Relaxed structures: Pn-3m Cu2O(110) on F-43m InP(110)

1 cell of Cu2O(110) on 1 of InP(110), with [001] along [1-10]; the film is strained by −1.8% and −1.8% in the plane and +3.1% along its normal. The learned potential PET-MAD placed the film on the substrate, for up to three pairs of terminations. DFT then relaxed up to 6 Å on each side of the interface, with the rest of the substrate held and the rest of the film rigid, and the same atoms of each slab alone.

The strained slab of Pn-3m Cu2O(110) alone (32 Cu and 16 O atoms), relaxed in r2SCAN+rVV10:
48
Lattice="4.162 0 0 0 5.886 0 0 0 38.4" pbc="T T F"
Cu 1.275 3.534 7.699
O 3.677 3.535 8.305
O 1.597 0.592 8.438
Cu 2.768 1.953 8.563
Cu 2.767 5.116 8.563
Cu 0.586 0.591 9.952
Cu 0.326 3.534 10.019
O 3.681 0.591 11.466
Cu 2.587 2.071 11.473
O 1.471 3.534 11.475
Cu 2.587 4.997 11.473
Cu 0.49 0.588 13.015
Cu 0.491 3.531 13.016
O 1.481 0.588 14.561
Cu 2.574 2.057 14.562
O 3.66 3.532 14.561
Cu 2.573 5.005 14.56
Cu 0.491 0.588 16.107
Cu 0.49 3.531 16.107
O 3.66 0.588 17.652
Cu 2.573 2.062 17.651
O 1.481 3.531 17.652
Cu 2.574 5 17.653
Cu 0.49 0.588 19.198
Cu 0.491 3.531 19.199
O 1.481 0.588 20.744
Cu 2.574 2.057 20.744
O 3.66 3.532 20.744
Cu 2.573 5.005 20.743
Cu 0.491 0.588 22.29
Cu 0.49 3.531 22.289
O 3.66 0.588 23.835
Cu 2.573 2.062 23.834
O 1.481 3.531 23.835
Cu 2.574 5 23.835
Cu 0.49 0.588 25.38
Cu 0.491 3.531 25.381
O 1.494 0.594 26.9
Cu 2.611 2.05 26.917
O 3.689 3.537 26.932
Cu 2.609 5.022 26.912
Cu 0.358 0.586 28.354
Cu 0.559 3.534 28.47
Cu 2.762 2.171 29.823
Cu 2.763 4.895 29.83
O 3.692 0.59 30.038
O 1.593 3.533 29.965
Cu 1.276 0.593 30.722
